Relaxed structures: Fd-3m Si(100) on P3121 Te(10-10)

10 cells of Si(100) on 6 of Te(10-10), with [01-3] along [1-210]; the film is strained by +4.0% and +3.9% in the plane and −3.4% along its normal. The learned potential PET-MAD placed the film on the substrate, for up to three pairs of terminations. DFT then relaxed up to 6 Å on each side of the interface, with the rest of the substrate held and the rest of the film rigid, and the same atoms of each slab alone.

The interface (H20Si170Te108), relaxed in r2SCAN+rVV10:
298
Lattice="8.9331 0 0 0 17.851 0 0 0 60.48" pbc="T T F"
Te 2.749 5.838 7.404
Te 7.215 5.838 7.404
Te 2.749 11.788 7.404
Te 7.215 11.788 7.404
Te 2.749 17.738 7.404
Te 7.215 17.738 7.404
Te 1.069 1.902 8.316
Te 5.535 1.902 8.316
Te 1.069 7.852 8.316
Te 5.535 7.852 8.316
Te 1.069 13.802 8.316
Te 5.535 13.802 8.316
Te 2.817 3.876 9.428
Te 7.284 3.876 9.428
Te 2.817 9.826 9.428
Te 7.284 9.826 9.428
Te 2.817 15.777 9.428
Te 7.284 15.777 9.428
Te 0.573 5.936 11.324
Te 5.039 5.936 11.324
Te 0.573 11.886 11.324
Te 5.039 11.886 11.324
Te 0.573 17.837 11.324
Te 5.039 17.837 11.324
Te 3.282 1.983 12.337
Te 7.748 1.983 12.337
Te 3.282 7.934 12.337
Te 7.748 7.934 12.337
Te 3.282 13.884 12.337
Te 7.748 13.884 12.337
Te 0.592 3.967 13.364
Te 5.059 3.967 13.364
Te 0.592 9.917 13.364
Te 5.059 9.917 13.364
Te 0.592 15.868 13.364
Te 5.059 15.868 13.364
Te 2.826 0 15.179
Te 7.292 0 15.179
Te 2.826 5.95 15.179
Te 7.292 5.95 15.179
Te 2.826 11.901 15.179
Te 7.292 11.901 15.179
Te 1.048 1.983 16.206
Te 5.515 1.983 16.206
Te 1.048 7.934 16.206
Te 5.515 7.934 16.206
Te 1.048 13.884 16.206
Te 5.515 13.884 16.206
Te 2.826 3.967 17.232
Te 7.292 3.967 17.232
Te 2.826 9.917 17.232
Te 7.292 9.917 17.232
Te 2.826 15.868 17.232
Te 7.292 15.868 17.232
Te 0.592 0 19.048
Te 5.059 0 19.048
Te 0.592 5.95 19.048
Te 5.059 5.95 19.048
Te 0.592 11.901 19.048
Te 5.059 11.901 19.048
Te 3.282 1.983 20.074
Te 7.748 1.983 20.074
Te 3.282 7.934 20.074
Te 7.748 7.934 20.074
Te 3.282 13.884 20.074
Te 7.748 13.884 20.074
Te 0.592 3.967 21.1
Te 5.059 3.967 21.1
Te 0.592 9.917 21.1
Te 5.059 9.917 21.1
Te 0.592 15.868 21.1
Te 5.059 15.868 21.1
Te 2.826 0 22.916
Te 7.292 0 22.916
Te 2.826 5.95 22.916
Te 7.292 5.95 22.916
Te 2.826 11.901 22.916
Te 7.292 11.901 22.916
Te 1.048 1.983 23.942
Te 5.515 1.983 23.942
Te 1.048 7.934 23.942
Te 5.515 7.934 23.942
Te 1.048 13.884 23.942
Te 5.515 13.884 23.942
Te 7.335 3.931 24.915
Te 2.823 3.985 24.92
Te 2.755 15.865 24.936
Te 7.363 10.054 25.098
Te 7.109 16 25.063
Te 2.834 10.265 25.226
Te 0.635 6.391 26.374
Te 5.223 6.392 26.505
Te 4.151 12.635 26.554
Te 8.179 0.917 26.963
Te 0.098 12.032 27.132
Te 7.822 8.11 27.666
Te 3.362 8.152 27.786
Te 3.662 0.165 27.958
Te 5.049 15.663 28.452
Te 6.083 1.613 28.58
Te 5.353 10.008 28.614
Te 2.191 3.398 28.666
Te 8.335 4.287 28.833
Te 2.605 13.165 28.856
Te 7.116 12.787 29.04
Te 5.288 5.242 29.228
Te 0.986 9.575 29.32
Te 0.144 16.142 29.316
Si 2.63 11.489 30.749
Si 8.398 14.07 30.802
Si 2.333 2.235 30.904
Si 5.016 16.176 30.934
Si 6.101 0.526 30.987
Si 4.964 7.032 31.044
Si 5.965 9.254 30.994
Si 1.251 17.772 31.017
Si 8.612 5.43 31.075
Si 0.76 7.686 31.097
Si 4.495 1.968 32.052
Si 4.546 10.846 32.097
Si 1.056 12.756 32.055
Si 6.469 14.656 32.107
Si 2.896 16.442 32.119
Si 8.175 0.324 32.222
Si 1.049 3.816 32.219
Si 2.845 7.337 32.19
Si 8.084 9.031 32.206
Si 6.512 5.705 32.259
Si 5.482 12.761 33.336
Si 5.479 3.813 33.354
Si 0.045 10.979 33.376
Si 1.975 14.556 33.382
Si 0.016 2.134 33.543
Si 2.029 5.545 33.528
Si 3.605 9.186 33.52
Si 7.338 16.35 33.539
Si 3.699 0.292 33.56
Si 7.268 7.402 33.698
Si 7.235 11.876 34.742
Si 3.722 13.649 34.739
Si 1.863 1.183 34.806
Si 7.188 2.97 34.818
Si 3.776 4.689 34.813
Si 0.195 6.483 34.837
Si 1.824 10.104 34.784
Si 0.189 15.421 34.791
Si 5.504 17.229 34.825
Si 5.421 8.316 34.852
Si 6.372 1.158 36.118
Si 2.799 2.943 36.118
Si 8.159 4.729 36.118
Si 4.585 6.514 36.118
Si 1.012 8.299 36.118
Si 6.372 10.084 36.118
Si 2.799 11.869 36.118
Si 8.159 13.654 36.118
Si 4.585 15.439 36.118
Si 1.012 17.224 36.118
Si 8.159 0.266 37.43
Si 4.585 2.051 37.43
Si 1.012 3.836 37.43
Si 6.372 5.621 37.43
Si 2.799 7.406 37.43
Si 8.159 9.191 37.43
Si 4.585 10.976 37.43
Si 1.012 12.762 37.43
Si 6.372 14.547 37.43
Si 2.799 16.332 37.43
Si 3.692 0.266 38.741
Si 0.119 2.051 38.741
Si 5.479 3.836 38.741
Si 1.905 5.621 38.741
Si 7.265 7.406 38.741
Si 3.692 9.191 38.741
Si 0.119 10.976 38.741
Si 5.479 12.762 38.741
Si 1.905 14.547 38.741
Si 7.265 16.332 38.741
Si 1.905 1.158 40.052
Si 7.265 2.943 40.052
Si 3.692 4.729 40.052
Si 0.119 6.514 40.052
Si 5.479 8.299 40.052
Si 1.905 10.084 40.052
Si 7.265 11.869 40.052
Si 3.692 13.654 40.052
Si 0.119 15.439 40.052
Si 5.479 17.224 40.052
Si 6.372 1.158 41.363
Si 2.799 2.943 41.363
Si 8.159 4.729 41.363
Si 4.585 6.514 41.363
Si 1.012 8.299 41.363
Si 6.372 10.084 41.363
Si 2.799 11.869 41.363
Si 8.159 13.654 41.363
Si 4.585 15.439 41.363
Si 1.012 17.224 41.363
Si 8.159 0.266 42.674
Si 4.585 2.051 42.674
Si 1.012 3.836 42.674
Si 6.372 5.621 42.674
Si 2.799 7.406 42.674
Si 8.159 9.191 42.674
Si 4.585 10.976 42.674
Si 1.012 12.762 42.674
Si 6.372 14.547 42.674
Si 2.799 16.332 42.674
Si 3.692 0.266 43.985
Si 0.119 2.051 43.985
Si 5.479 3.836 43.985
Si 1.905 5.621 43.985
Si 7.265 7.406 43.985
Si 3.692 9.191 43.985
Si 0.119 10.976 43.985
Si 5.479 12.762 43.985
Si 1.905 14.547 43.985
Si 7.265 16.332 43.985
Si 1.905 1.158 45.296
Si 7.265 2.943 45.296
Si 3.692 4.729 45.296
Si 0.119 6.514 45.296
Si 5.479 8.299 45.296
Si 1.905 10.084 45.296
Si 7.265 11.869 45.296
Si 3.692 13.654 45.296
Si 0.119 15.439 45.296
Si 5.479 17.224 45.296
Si 6.372 1.158 46.607
Si 2.799 2.943 46.607
Si 8.159 4.729 46.607
Si 4.585 6.514 46.607
Si 1.012 8.299 46.607
Si 6.372 10.084 46.607
Si 2.799 11.869 46.607
Si 8.159 13.654 46.607
Si 4.585 15.439 46.607
Si 1.012 17.224 46.607
Si 8.16 0.268 47.915
Si 4.587 2.053 47.915
Si 1.013 3.839 47.915
Si 6.373 5.624 47.915
Si 2.8 7.409 47.915
Si 8.16 9.194 47.915
Si 4.587 10.979 47.915
Si 1.013 12.764 47.915
Si 6.373 14.549 47.915
Si 2.8 16.334 47.915
Si 3.714 0.26 49.227
Si 0.141 2.045 49.227
Si 5.501 3.83 49.227
Si 1.928 5.615 49.227
Si 7.287 7.4 49.227
Si 3.714 9.185 49.227
Si 0.141 10.97 49.227
Si 5.501 12.755 49.227
Si 1.928 14.54 49.227
Si 7.287 16.325 49.227
Si 1.931 1.153 50.541
Si 7.291 2.938 50.541
Si 3.717 4.723 50.541
Si 0.144 6.509 50.541
Si 5.504 8.294 50.541
Si 1.931 10.079 50.541
Si 7.291 11.864 50.541
Si 3.717 13.649 50.541
Si 0.144 15.434 50.541
Si 5.504 17.219 50.541
Si 6.13 1.287 51.793
Si 2.556 3.072 51.793
Si 7.916 4.858 51.793
Si 4.343 6.643 51.793
Si 0.77 8.428 51.793
Si 6.13 10.213 51.793
Si 2.556 11.998 51.793
Si 7.916 13.783 51.793
Si 4.343 15.568 51.793
Si 0.77 17.353 51.793
H 8.398 0.155 52.075
H 4.825 1.94 52.075
H 1.252 3.725 52.075
H 6.612 5.511 52.075
H 3.038 7.296 52.075
H 8.398 9.081 52.075
H 4.825 10.866 52.075
H 1.252 12.651 52.075
H 6.612 14.436 52.075
H 3.038 16.221 52.075
H 6.694 1.004 53.137
H 3.121 2.789 53.137
H 8.481 4.574 53.137
H 4.907 6.359 53.137
H 1.334 8.144 53.137
H 6.694 9.929 53.137
H 3.121 11.714 53.137
H 8.481 13.5 53.137
H 4.907 15.285 53.137
H 1.334 17.07 53.137

The strained slab of Fd-3m Si(100) alone (H20Si170), relaxed in r2SCAN+rVV10:
190
Lattice="8.9331 0 0 0 17.851 0 0 0 35.84" pbc="T T F"
Si 8.497 5.429 6.831
Si 7.75 12.876 6.838
Si 1.288 8.959 6.901
Si 6.026 9.347 6.915
Si 1.303 0.079 6.958
Si 6.014 0.377 6.977
Si 2.294 2.092 7.317
Si 5.02 16.214 7.309
Si 5.043 7.34 7.386
Si 2.27 10.965 7.391
Si 8.129 0.231 8.039
Si 4.537 1.888 8.039
Si 0.812 3.791 8.021
Si 6.45 5.537 7.994
Si 8.127 9.154 8.011
Si 0.867 12.773 7.995
Si 6.505 14.522 8.021
Si 2.78 16.426 8.038
Si 2.764 7.505 8.06
Si 4.551 10.808 8.062
Si 5.414 3.781 9.283
Si 1.887 5.591 9.281
Si 5.429 12.721 9.281
Si 1.902 14.532 9.281
Si 8.899 2.039 9.415
Si 7.355 7.345 9.394
Si 8.893 10.964 9.393
Si 7.351 16.274 9.414
Si 3.659 0.231 9.52
Si 3.658 9.155 9.527
Si 3.657 4.686 10.638
Si 3.658 13.626 10.638
Si 1.798 1.148 10.716
Si 7.15 2.943 10.709
Si 0.161 6.439 10.707
Si 5.519 8.232 10.714
Si 1.797 10.078 10.714
Si 7.155 11.872 10.707
Si 0.167 15.368 10.709
Si 5.519 17.163 10.716
Si 6.338 1.123 12.018
Si 2.764 2.908 12.018
Si 8.124 4.693 12.018
Si 4.551 6.478 12.018
Si 0.978 8.263 12.018
Si 6.338 10.048 12.018
Si 2.764 11.833 12.018
Si 8.124 13.618 12.018
Si 4.551 15.404 12.018
Si 0.978 17.189 12.018
Si 8.124 0.23 13.329
Si 4.551 2.015 13.329
Si 0.978 3.8 13.329
Si 6.338 5.585 13.329
Si 2.764 7.371 13.329
Si 8.124 9.156 13.329
Si 4.551 10.941 13.329
Si 0.978 12.726 13.329
Si 6.338 14.511 13.329
Si 2.764 16.296 13.329
Si 3.658 0.23 14.64
Si 0.085 2.015 14.64
Si 5.444 3.8 14.64
Si 1.871 5.585 14.64
Si 7.231 7.371 14.64
Si 3.658 9.156 14.64
Si 0.085 10.941 14.64
Si 5.444 12.726 14.64
Si 1.871 14.511 14.64
Si 7.231 16.296 14.64
Si 1.871 1.123 15.951
Si 7.231 2.908 15.951
Si 3.658 4.693 15.951
Si 0.085 6.478 15.951
Si 5.444 8.263 15.951
Si 1.871 10.048 15.951
Si 7.231 11.833 15.951
Si 3.658 13.618 15.951
Si 0.085 15.404 15.951
Si 5.444 17.189 15.951
Si 6.338 1.123 17.262
Si 2.764 2.908 17.262
Si 8.124 4.693 17.262
Si 4.551 6.478 17.262
Si 0.978 8.263 17.262
Si 6.338 10.048 17.262
Si 2.764 11.833 17.262
Si 8.124 13.618 17.262
Si 4.551 15.404 17.262
Si 0.978 17.189 17.262
Si 8.124 0.23 18.573
Si 4.551 2.015 18.573
Si 0.978 3.8 18.573
Si 6.338 5.585 18.573
Si 2.764 7.371 18.573
Si 8.124 9.156 18.573
Si 4.551 10.941 18.573
Si 0.978 12.726 18.573
Si 6.338 14.511 18.573
Si 2.764 16.296 18.573
Si 3.658 0.23 19.884
Si 0.085 2.015 19.884
Si 5.444 3.8 19.884
Si 1.871 5.585 19.884
Si 7.231 7.371 19.884
Si 3.658 9.156 19.884
Si 0.085 10.941 19.884
Si 5.444 12.726 19.884
Si 1.871 14.511 19.884
Si 7.231 16.296 19.884
Si 1.871 1.123 21.195
Si 7.231 2.908 21.195
Si 3.658 4.693 21.195
Si 0.085 6.478 21.195
Si 5.444 8.263 21.195
Si 1.871 10.048 21.195
Si 7.231 11.833 21.195
Si 3.658 13.618 21.195
Si 0.085 15.404 21.195
Si 5.444 17.189 21.195
Si 6.338 1.123 22.506
Si 2.764 2.908 22.506
Si 8.124 4.693 22.506
Si 4.551 6.478 22.506
Si 0.978 8.263 22.506
Si 6.338 10.048 22.506
Si 2.764 11.833 22.506
Si 8.124 13.618 22.506
Si 4.551 15.404 22.506
Si 0.978 17.189 22.506
Si 8.126 0.233 23.814
Si 4.552 2.018 23.814
Si 0.979 3.803 23.814
Si 6.339 5.588 23.814
Si 2.766 7.373 23.814
Si 8.126 9.158 23.814
Si 4.552 10.943 23.814
Si 0.979 12.728 23.814
Si 6.339 14.513 23.814
Si 2.766 16.299 23.814
Si 3.68 0.224 25.126
Si 0.106 2.009 25.126
Si 5.466 3.794 25.126
Si 1.893 5.579 25.126
Si 7.253 7.364 25.126
Si 3.68 9.149 25.126
Si 0.106 10.934 25.126
Si 5.466 12.72 25.126
Si 1.893 14.505 25.126
Si 7.253 16.29 25.126
Si 1.897 1.118 26.441
Si 7.256 2.903 26.441
Si 3.683 4.688 26.441
Si 0.11 6.473 26.441
Si 5.47 8.258 26.441
Si 1.897 10.043 26.441
Si 7.256 11.828 26.441
Si 3.683 13.613 26.441
Si 0.11 15.399 26.441
Si 5.47 17.184 26.441
Si 6.095 1.252 27.693
Si 2.522 3.037 27.693
Si 7.882 4.822 27.693
Si 4.308 6.607 27.693
Si 0.735 8.392 27.693
Si 6.095 10.177 27.693
Si 2.522 11.962 27.693
Si 7.882 13.747 27.693
Si 4.308 15.532 27.693
Si 0.735 17.317 27.693
H 8.364 0.119 27.975
H 4.791 1.905 27.975
H 1.218 3.69 27.975
H 6.577 5.475 27.975
H 3.004 7.26 27.975
H 8.364 9.045 27.975
H 4.791 10.83 27.975
H 1.218 12.615 27.975
H 6.577 14.4 27.975
H 3.004 16.185 27.975
H 6.66 0.968 29.036
H 3.086 2.753 29.036
H 8.446 4.538 29.036
H 4.873 6.324 29.036
H 1.3 8.109 29.036
H 6.66 9.894 29.036
H 3.086 11.679 29.036
H 8.446 13.464 29.036
H 4.873 15.249 29.036
H 1.3 17.034 29.036
